Relaxed structures from a DFT study of CF3 adsorbed on bare NiSi(010), in the setting Pnma, whose b is the shortest axis

They can include metastable forms and reference structures, such as a clean host or a free molecule. Learned potentials proposed many of the starting structures, and made any amorphous part.

A slab (CF3Ni40Si40), relaxed in r2SCAN+rVV10 with the first 32 atoms held:
84
Lattice="10.1792 0 0 0 11.0949 0 0 0 24" pbc="T T F"
Si 4.181 0.468 5
Si 9.271 0.468 5
Si 1.636 2.305 5
Si 6.726 2.305 5
Ni 5.048 3.819 5
Ni 10.138 3.819 5
Ni 2.503 4.502 5
Ni 7.593 4.502 5
Si 4.181 6.016 5
Si 9.271 6.016 5
Si 1.636 7.853 5
Si 6.726 7.853 5
Ni 5.048 9.367 5
Ni 10.138 9.367 5
Ni 2.503 10.049 5
Ni 7.593 10.049 5
Ni 2.586 1.046 6.674
Ni 7.676 1.046 6.674
Ni 0.041 1.728 6.674
Ni 5.131 1.728 6.674
Si 3.453 3.242 6.674
Si 8.543 3.242 6.674
Si 0.908 5.079 6.674
Si 5.998 5.079 6.674
Ni 2.586 6.593 6.674
Ni 7.676 6.593 6.674
Ni 0.041 7.276 6.674
Ni 5.131 7.276 6.674
Si 3.453 8.79 6.674
Si 8.543 8.79 6.674
Si 0.908 10.627 6.674
Si 5.998 10.627 6.674
Si 9.266 5.845 8.192
Si 4.181 5.852 8.199
Si 1.635 8.023 8.2
Si 6.722 8.014 8.196
Si 4.166 0.568 8.42
Si 9.249 0.568 8.412
Si 1.625 2.211 8.414
Si 6.72 2.197 8.437
Ni 5.034 3.723 8.366
Ni 10.117 3.723 8.377
Ni 2.472 4.405 8.36
Ni 7.558 4.401 8.351
Ni 5.013 9.464 8.355
Ni 10.104 9.477 8.381
Ni 2.482 10.146 8.383
Ni 7.572 10.143 8.375
Ni 2.583 6.61 9.635
Ni 7.669 6.603 9.629
Ni 0.037 7.253 9.616
Ni 5.128 7.255 9.636
Si 0.875 5.166 9.92
Si 5.966 5.15 9.918
Si 3.428 8.709 9.92
Si 8.512 8.701 9.91
Ni 2.544 1.1 10.231
Ni 5.095 1.675 10.237
Ni 10.178 1.696 10.199
Si 3.519 3.33 10.168
Si 8.569 3.325 10.169
Si 0.895 10.585 10.203
Si 6.049 10.558 10.168
Ni 7.644 1.107 10.287
Ni 2.474 4.946 11.515
Ni 7.552 4.944 11.524
Ni 5.03 8.938 11.505
Ni 10.081 8.926 11.499
Si 4.131 0.01 11.601
Si 1.583 2.792 11.555
Si 6.682 2.755 11.644
Ni 4.985 4.192 11.631
Ni 10.052 4.205 11.614
Si 4.279 6.417 11.6
Si 9.349 6.438 11.591
Si 6.819 7.445 11.598
Si 1.713 7.468 11.583
Ni 2.417 9.697 11.591
Ni 7.527 9.674 11.603
Si 9.221 0.08 11.723
C 9.605 0.698 13.548
F 9.2 1.971 13.797
F 0.743 0.65 13.869
F 8.962 11.013 14.447

A slab (CF3Ni40Si40), relaxed in r2SCAN+rVV10 with the first 32 atoms held:
84
Lattice="10.1792 0 0 0 11.0949 0 0 0 24" pbc="T T F"
Si 4.181 0.468 5
Si 9.271 0.468 5
Si 1.636 2.305 5
Si 6.726 2.305 5
Ni 5.048 3.819 5
Ni 10.138 3.819 5
Ni 2.503 4.502 5
Ni 7.593 4.502 5
Si 4.181 6.016 5
Si 9.271 6.016 5
Si 1.636 7.853 5
Si 6.726 7.853 5
Ni 5.048 9.367 5
Ni 10.138 9.367 5
Ni 2.503 10.049 5
Ni 7.593 10.049 5
Ni 2.586 1.046 6.674
Ni 7.676 1.046 6.674
Ni 0.041 1.728 6.674
Ni 5.131 1.728 6.674
Si 3.453 3.242 6.674
Si 8.543 3.242 6.674
Si 0.908 5.079 6.674
Si 5.998 5.079 6.674
Ni 2.586 6.593 6.674
Ni 7.676 6.593 6.674
Ni 0.041 7.276 6.674
Ni 5.131 7.276 6.674
Si 3.453 8.79 6.674
Si 8.543 8.79 6.674
Si 0.908 10.627 6.674
Si 5.998 10.627 6.674
Si 4.181 5.848 8.195
Si 9.26 5.851 8.204
Si 1.636 8.009 8.201
Si 6.731 8.015 8.193
Ni 5.017 9.46 8.345
Si 4.162 0.554 8.4
Si 9.254 0.566 8.416
Si 1.634 2.212 8.419
Si 6.713 2.205 8.415
Ni 5.029 3.726 8.359
Ni 10.124 3.726 8.376
Ni 2.479 4.398 8.379
Ni 7.548 4.397 8.383
Ni 10.107 9.463 8.358
Ni 2.48 10.138 8.374
Ni 7.576 10.143 8.373
Ni 2.591 6.611 9.644
Ni 7.651 6.606 9.639
Ni 0.037 7.258 9.639
Ni 5.129 7.265 9.611
Si 0.886 5.168 9.922
Si 3.431 8.714 9.92
Si 8.51 8.704 9.92
Si 5.916 5.143 9.979
Ni 2.558 1.108 10.236
Ni 5.097 1.646 10.198
Ni 10.175 1.671 10.229
Si 8.596 3.321 10.176
Si 3.588 3.365 10.228
Si 6.044 10.53 10.165
Si 0.952 10.552 10.175
Ni 7.62 1.109 10.254
Si 1.587 2.774 11.545
Ni 7.579 4.939 11.509
Ni 2.474 4.955 11.531
Ni 5.022 8.914 11.526
Ni 10.1 8.933 11.519
Si 9.22 0.013 11.615
Si 6.628 2.821 11.551
Ni 10.073 4.199 11.62
Si 9.364 6.427 11.608
Si 4.27 6.468 11.566
Si 6.836 7.447 11.611
Si 1.717 7.452 11.603
Ni 2.431 9.672 11.618
Ni 7.522 9.676 11.62
Si 4.133 11.092 11.593
Ni 4.96 4.255 11.875
C 4.437 3.692 13.677
F 3.97 2.398 13.768
F 3.428 4.447 14.221
F 5.449 3.764 14.58

A slab (CF3Ni40Si40), relaxed in r2SCAN+rVV10 with the first 32 atoms held:
84
Lattice="10.1792 0 0 0 11.0949 0 0 0 24" pbc="T T F"
Si 4.181 0.468 5
Si 9.271 0.468 5
Si 1.636 2.305 5
Si 6.726 2.305 5
Ni 5.048 3.819 5
Ni 10.138 3.819 5
Ni 2.503 4.502 5
Ni 7.593 4.502 5
Si 4.181 6.016 5
Si 9.271 6.016 5
Si 1.636 7.853 5
Si 6.726 7.853 5
Ni 5.048 9.367 5
Ni 10.138 9.367 5
Ni 2.503 10.049 5
Ni 7.593 10.049 5
Ni 2.586 1.046 6.674
Ni 7.676 1.046 6.674
Ni 0.041 1.728 6.674
Ni 5.131 1.728 6.674
Si 3.453 3.242 6.674
Si 8.543 3.242 6.674
Si 0.908 5.079 6.674
Si 5.998 5.079 6.674
Ni 2.586 6.593 6.674
Ni 7.676 6.593 6.674
Ni 0.041 7.276 6.674
Ni 5.131 7.276 6.674
Si 3.453 8.79 6.674
Si 8.543 8.79 6.674
Si 0.908 10.627 6.674
Si 5.998 10.627 6.674
Si 4.176 5.839 8.191
Si 9.265 5.836 8.18
Si 1.631 8.033 8.19
Si 6.722 8.025 8.187
Si 4.16 0.573 8.424
Si 9.258 0.584 8.432
Si 1.626 2.2 8.417
Si 6.714 2.196 8.435
Ni 5.027 3.717 8.378
Ni 10.12 3.715 8.377
Ni 2.468 4.389 8.376
Ni 7.556 4.395 8.352
Ni 5.011 9.47 8.35
Ni 10.103 9.489 8.383
Ni 2.478 10.15 8.381
Ni 7.578 10.152 8.372
Ni 2.58 6.614 9.605
Ni 7.67 6.603 9.609
Ni 0.032 7.259 9.59
Ni 5.128 7.255 9.613
Si 0.871 5.173 9.903
Si 5.97 5.154 9.906
Si 3.425 8.699 9.902
Si 8.506 8.698 9.897
Ni 2.545 1.077 10.233
Ni 0.016 1.682 10.246
Ni 5.088 1.675 10.244
Si 3.442 3.292 10.198
Si 8.593 3.318 10.171
Si 0.886 10.585 10.21
Si 6.057 10.556 10.156
Ni 7.651 1.103 10.275
Ni 7.561 4.939 11.503
Ni 2.455 4.965 11.497
Ni 5.029 8.914 11.492
Ni 10.077 8.925 11.485
Si 6.681 2.755 11.617
Ni 4.971 4.171 11.583
Ni 10.064 4.221 11.611
Si 4.277 6.403 11.573
Si 9.36 6.436 11.578
Si 1.695 7.437 11.569
Si 6.818 7.423 11.591
Ni 2.416 9.67 11.575
Ni 7.518 9.655 11.59
Si 4.143 11.072 11.582
Si 9.187 0.076 11.75
Si 1.564 2.745 11.715
F 9.414 0.655 13.233
C 2.29 1.967 13.232
F 3.359 2.437 13.838
F 1.78 1.01 13.96

A slab (CF3Ni40Si40), relaxed in r2SCAN+rVV10 with the first 32 atoms held:
84
Lattice="10.1792 0 0 0 11.0949 0 0 0 24" pbc="T T F"
Si 4.181 0.468 5
Si 9.271 0.468 5
Si 1.636 2.305 5
Si 6.726 2.305 5
Ni 5.048 3.819 5
Ni 10.138 3.819 5
Ni 2.503 4.502 5
Ni 7.593 4.502 5
Si 4.181 6.016 5
Si 9.271 6.016 5
Si 1.636 7.853 5
Si 6.726 7.853 5
Ni 5.048 9.367 5
Ni 10.138 9.367 5
Ni 2.503 10.049 5
Ni 7.593 10.049 5
Ni 2.586 1.046 6.674
Ni 7.676 1.046 6.674
Ni 0.041 1.728 6.674
Ni 5.131 1.728 6.674
Si 3.453 3.242 6.674
Si 8.543 3.242 6.674
Si 0.908 5.079 6.674
Si 5.998 5.079 6.674
Ni 2.586 6.593 6.674
Ni 7.676 6.593 6.674
Ni 0.041 7.276 6.674
Ni 5.131 7.276 6.674
Si 3.453 8.79 6.674
Si 8.543 8.79 6.674
Si 0.908 10.627 6.674
Si 5.998 10.627 6.674
Si 4.183 0.399 8.281
Si 9.264 0.423 8.305
Si 1.608 2.371 8.276
Si 6.729 2.366 8.291
Ni 5.034 3.844 8.347
Ni 2.485 4.538 8.348
Si 4.155 6.018 8.326
Si 6.747 7.837 8.345
Ni 5.038 9.335 8.315
Ni 10.122 3.86 8.356
Ni 7.59 4.538 8.355
Si 9.28 6.058 8.392
Si 1.639 7.804 8.394
Ni 10.131 9.324 8.351
Ni 2.484 10.006 8.367
Ni 7.576 10.013 8.374
Ni 2.572 1.064 9.823
Ni 7.655 1.042 9.892
Ni 0.04 1.72 9.929
Ni 5.132 1.707 9.871
Ni 5.13 7.273 9.93
Si 3.443 3.199 9.956
Si 8.542 3.208 9.99
Si 0.867 10.682 9.953
Si 5.945 10.656 9.984
Si 0.975 5.08 10.084
Si 5.992 5.084 10.056
Ni 2.625 6.64 10.15
Ni 7.654 6.607 10.091
Si 8.549 8.747 10.068
Si 3.485 8.789 10.073
Ni 0.067 7.25 10.158
Ni 2.442 10.191 11.438
Ni 5.021 3.672 11.493
Ni 10.155 3.694 11.523
Ni 7.545 4.399 11.549
Ni 10.07 9.493 11.526
Ni 7.515 10.081 11.489
Si 9.219 0.512 11.613
Si 4.111 0.643 11.629
Si 1.77 2.258 11.629
Si 6.785 2.256 11.618
Ni 2.544 4.41 11.557
Si 9.267 5.787 11.598
Ni 4.949 9.566 11.6
Si 4.312 5.872 11.699
Si 6.584 7.941 11.667
Si 1.631 8.056 11.733
C 5.416 6.979 12.955
F 1.805 7.424 13.201
F 4.636 8.006 13.522
F 5.931 6.293 14

A slab (CF3Ni40Si40), relaxed in rev-vdW-DF2 with the first 32 atoms held:
84
Lattice="10.2708 0 0 0 11.1947 0 0 0 24.216" pbc="T T F"
Si 4.219 0.472 5.045
Si 9.354 0.472 5.045
Si 1.651 2.326 5.045
Si 6.787 2.326 5.045
Ni 5.093 3.853 5.045
Ni 10.229 3.853 5.045
Ni 2.526 4.543 5.045
Ni 7.661 4.543 5.045
Si 4.219 6.07 5.045
Si 9.354 6.07 5.045
Si 1.651 7.924 5.045
Si 6.787 7.924 5.045
Ni 5.093 9.451 5.045
Ni 10.229 9.451 5.045
Ni 2.526 10.139 5.045
Ni 7.661 10.139 5.045
Ni 2.609 1.055 6.734
Ni 7.745 1.055 6.734
Ni 0.041 1.744 6.734
Ni 5.177 1.744 6.734
Si 3.484 3.271 6.734
Si 8.62 3.271 6.734
Si 0.916 5.125 6.734
Si 6.052 5.125 6.734
Ni 2.609 6.652 6.734
Ni 7.745 6.652 6.734
Ni 0.041 7.341 6.734
Ni 5.177 7.341 6.734
Si 3.484 8.869 6.734
Si 8.62 8.869 6.734
Si 0.916 10.723 6.734
Si 6.052 10.723 6.734
Si 4.207 5.915 8.284
Si 9.338 5.925 8.28
Si 1.636 8.079 8.275
Si 6.776 8.072 8.283
Ni 5.069 3.765 8.45
Ni 10.205 3.768 8.444
Ni 7.626 4.448 8.423
Ni 5.063 9.546 8.428
Ni 10.194 9.551 8.421
Ni 2.502 10.229 8.445
Ni 7.644 10.229 8.434
Si 4.192 0.566 8.483
Si 9.333 0.58 8.508
Si 1.613 2.227 8.482
Si 6.756 2.229 8.489
Ni 2.493 4.433 8.451
Ni 2.604 6.681 9.73
Ni 0.033 7.328 9.743
Ni 7.74 6.68 9.753
Ni 5.174 7.318 9.751
Si 0.896 5.207 9.99
Si 6.041 5.195 10.002
Si 3.465 8.791 10
Si 8.6 8.809 10
Si 8.665 3.336 10.242
Si 0.942 10.642 10.247
Si 6.114 10.639 10.243
Ni 2.563 1.087 10.276
Ni 7.707 1.106 10.31
Ni 5.134 1.693 10.303
Si 3.474 3.311 10.281
Ni 0.008 1.685 10.365
Ni 7.644 4.939 11.61
Ni 2.469 4.961 11.603
Ni 5.065 9.04 11.619
Ni 10.188 9.038 11.629
Si 4.164 0.017 11.666
Si 6.737 2.75 11.721
Ni 5.018 4.181 11.679
Ni 10.165 4.208 11.685
Si 4.305 6.413 11.703
Si 9.451 6.44 11.719
Si 1.735 7.54 11.712
Si 6.891 7.567 11.722
Ni 2.449 9.776 11.699
Ni 7.604 9.796 11.717
Si 9.308 0.054 11.755
Si 1.597 2.7 11.818
C 1.968 2.09 13.662
F 1.514 0.825 13.926
F 3.298 2.093 13.985
F 1.35 2.909 14.56

A slab (CF3Ni40Si40), relaxed in vdW-DF2 with the first 32 atoms held:
84
Lattice="10.5823 0 0 0 11.5342 0 0 0 24.9504" pbc="T T F"
Si 4.347 0.486 5.198
Si 9.638 0.486 5.198
Si 1.701 2.396 5.198
Si 6.992 2.396 5.198
Ni 5.248 3.97 5.198
Ni 10.54 3.97 5.198
Ni 2.602 4.68 5.198
Ni 7.894 4.68 5.198
Si 4.347 6.254 5.198
Si 9.638 6.254 5.198
Si 1.701 8.164 5.198
Si 6.992 8.164 5.198
Ni 5.248 9.738 5.198
Ni 10.54 9.738 5.198
Ni 2.602 10.447 5.198
Ni 7.894 10.447 5.198
Ni 2.688 1.087 6.938
Ni 7.98 1.087 6.938
Ni 0.043 1.796 6.938
Ni 5.334 1.796 6.938
Si 3.59 3.37 6.938
Si 8.881 3.37 6.938
Si 0.944 5.28 6.938
Si 6.236 5.28 6.938
Ni 2.688 6.854 6.938
Ni 7.98 6.854 6.938
Ni 0.043 7.564 6.938
Ni 5.334 7.564 6.938
Si 3.59 9.138 6.938
Si 8.881 9.138 6.938
Si 0.944 11.048 6.938
Si 6.236 11.048 6.938
Si 6.962 2.41 8.642
Si 4.31 6.214 8.637
Si 9.597 6.226 8.629
Si 1.665 8.205 8.629
Si 6.958 8.203 8.627
Si 4.304 0.474 8.651
Si 9.622 0.491 8.682
Si 1.657 2.392 8.663
Ni 5.253 3.988 8.656
Ni 10.543 3.986 8.668
Ni 2.605 4.625 8.706
Ni 7.893 4.644 8.651
Ni 5.249 9.774 8.662
Ni 10.541 9.783 8.663
Ni 2.604 10.431 8.67
Ni 7.902 10.437 8.651
Ni 2.653 6.91 10.337
Ni 7.944 6.911 10.334
Ni 5.305 7.511 10.342
Ni 10.579 7.541 10.326
Ni 2.65 1.133 10.433
Ni 7.953 1.139 10.388
Ni 5.322 1.738 10.379
Si 3.62 3.293 10.434
Si 8.899 3.322 10.394
Si 6.261 5.328 10.371
Si 0.922 5.371 10.35
Si 3.608 9.077 10.377
Si 8.879 9.101 10.37
Si 0.961 11.076 10.419
Si 6.288 11.072 10.396
Ni 0.017 1.729 10.513
Ni 2.554 4.707 11.816
Ni 5.238 4.017 11.911
Ni 10.484 4.07 11.887
Ni 7.883 4.685 11.897
Ni 5.248 9.71 11.9
Ni 10.491 9.728 11.916
Ni 2.582 10.376 11.913
Si 4.351 0.292 11.977
Si 4.323 6.151 12.032
Si 1.669 8.251 12.05
Ni 7.861 10.378 11.95
Si 9.576 0.334 12.1
Si 6.985 2.539 12.076
Si 1.65 2.571 12.104
Si 9.609 6.21 12.077
Si 6.996 8.224 12.078
C 1.901 1.959 13.99
F 1.589 0.625 14.242
F 3.203 2.133 14.443
F 1.096 2.698 14.84

A slab (CF3Ni40Si40), relaxed in rev-vdW-DF2 with the first 32 atoms held:
84
Lattice="10.2708 0 0 0 11.1947 0 0 0 24.216" pbc="T T F"
Si 4.219 0.472 5.045
Si 9.354 0.472 5.045
Si 1.651 2.326 5.045
Si 6.787 2.326 5.045
Ni 5.093 3.853 5.045
Ni 10.229 3.853 5.045
Ni 2.526 4.543 5.045
Ni 7.661 4.543 5.045
Si 4.219 6.07 5.045
Si 9.354 6.07 5.045
Si 1.651 7.924 5.045
Si 6.787 7.924 5.045
Ni 5.093 9.451 5.045
Ni 10.229 9.451 5.045
Ni 2.526 10.139 5.045
Ni 7.661 10.139 5.045
Ni 2.609 1.055 6.734
Ni 7.745 1.055 6.734
Ni 0.041 1.744 6.734
Ni 5.177 1.744 6.734
Si 3.484 3.271 6.734
Si 8.62 3.271 6.734
Si 0.916 5.125 6.734
Si 6.052 5.125 6.734
Ni 2.609 6.652 6.734
Ni 7.745 6.652 6.734
Ni 0.041 7.341 6.734
Ni 5.177 7.341 6.734
Si 3.484 8.869 6.734
Si 8.62 8.869 6.734
Si 0.916 10.723 6.734
Si 6.052 10.723 6.734
Si 4.202 0.41 8.357
Si 9.337 0.435 8.381
Si 1.608 2.381 8.356
Si 6.779 2.381 8.367
Ni 5.076 3.881 8.418
Ni 10.209 3.896 8.426
Ni 2.502 4.573 8.418
Ni 7.654 4.576 8.425
Si 4.178 6.075 8.4
Si 6.795 7.906 8.418
Ni 5.081 9.423 8.386
Ni 10.22 9.412 8.421
Ni 2.5 10.095 8.437
Ni 7.646 10.104 8.439
Si 9.347 6.115 8.465
Si 1.639 7.871 8.465
Ni 2.587 1.077 9.927
Ni 7.728 1.06 9.989
Ni 0.031 1.73 10.027
Ni 5.174 1.72 9.955
Si 3.475 3.23 10.038
Ni 5.17 7.336 10.014
Si 0.88 10.772 10.041
Si 6.022 10.758 10.048
Si 8.624 3.247 10.075
Si 6.053 5.13 10.137
Si 8.631 8.83 10.145
Si 3.517 8.866 10.146
Si 0.984 5.124 10.164
Ni 2.643 6.7 10.235
Ni 7.718 6.675 10.18
Ni 0.065 7.311 10.239
Ni 2.47 10.265 11.539
Ni 5.061 3.71 11.58
Ni 10.236 3.751 11.623
Ni 7.61 4.441 11.647
Ni 10.159 9.571 11.624
Ni 7.574 10.153 11.592
Si 9.292 0.497 11.729
Si 4.153 0.63 11.732
Si 1.754 2.298 11.727
Si 6.829 2.284 11.724
Ni 2.564 4.454 11.654
Si 9.337 5.861 11.713
Ni 5.001 9.655 11.657
Si 4.346 5.924 11.795
Si 6.61 7.997 11.781
Si 1.636 8.12 11.834
C 5.504 6.956 13.085
F 1.82 7.481 13.317
F 4.762 7.877 13.823
F 6.128 6.153 14.004

A slab (CF3Ni40Si40), relaxed in vdW-DF2 with the first 32 atoms held:
84
Lattice="10.5823 0 0 0 11.5342 0 0 0 24.9504" pbc="T T F"
Si 4.347 0.486 5.198
Si 9.638 0.486 5.198
Si 1.701 2.396 5.198
Si 6.992 2.396 5.198
Ni 5.248 3.97 5.198
Ni 10.54 3.97 5.198
Ni 2.602 4.68 5.198
Ni 7.894 4.68 5.198
Si 4.347 6.254 5.198
Si 9.638 6.254 5.198
Si 1.701 8.164 5.198
Si 6.992 8.164 5.198
Ni 5.248 9.738 5.198
Ni 10.54 9.738 5.198
Ni 2.602 10.447 5.198
Ni 7.894 10.447 5.198
Ni 2.688 1.087 6.938
Ni 7.98 1.087 6.938
Ni 0.043 1.796 6.938
Ni 5.334 1.796 6.938
Si 3.59 3.37 6.938
Si 8.881 3.37 6.938
Si 0.944 5.28 6.938
Si 6.236 5.28 6.938
Ni 2.688 6.854 6.938
Ni 7.98 6.854 6.938
Ni 0.043 7.564 6.938
Ni 5.334 7.564 6.938
Si 3.59 9.138 6.938
Si 8.881 9.138 6.938
Si 0.944 11.048 6.938
Si 6.236 11.048 6.938
Si 4.31 0.438 8.623
Si 9.604 0.46 8.642
Si 1.643 2.432 8.62
Si 6.965 2.437 8.632
Si 4.293 6.219 8.609
Si 6.996 8.183 8.639
Ni 5.255 9.752 8.623
Ni 5.249 4.008 8.68
Ni 10.542 4.021 8.67
Ni 2.596 4.663 8.663
Ni 7.906 4.667 8.671
Si 9.62 6.259 8.688
Si 1.68 8.148 8.686
Ni 10.553 9.742 8.658
Ni 2.593 10.397 8.691
Ni 7.9 10.403 8.687
Ni 5.318 7.54 10.234
Ni 2.63 1.129 10.294
Ni 7.942 1.115 10.348
Ni 5.3 1.742 10.31
Si 3.575 3.291 10.348
Si 6.224 11.11 10.344
Ni 10.581 1.75 10.374
Si 8.9 3.317 10.377
Si 1.019 5.325 10.428
Si 6.25 5.361 10.402
Ni 7.95 6.915 10.444
Si 3.64 9.087 10.392
Si 8.927 9.065 10.385
Si 0.904 11.123 10.35
Ni 2.703 6.935 10.499
Ni 0.057 7.498 10.497
Ni 5.23 3.924 11.808
Ni 2.549 10.467 11.798
Ni 10.54 3.966 11.895
Ni 2.652 4.63 11.921
Ni 7.865 4.623 11.896
Ni 10.475 9.813 11.895
Ni 5.17 9.897 11.906
Ni 7.804 10.345 11.868
Si 6.984 2.48 12.038
Si 9.521 0.374 12.082
Si 4.228 0.495 12.067
Si 1.731 2.502 12.055
Si 4.459 6.116 12.092
Si 9.602 6.084 12.059
Si 6.769 8.197 12.098
Si 1.654 8.34 12.153
C 5.632 7.143 13.376
F 1.839 7.669 13.639
F 4.885 8.072 14.153
F 6.271 6.313 14.306
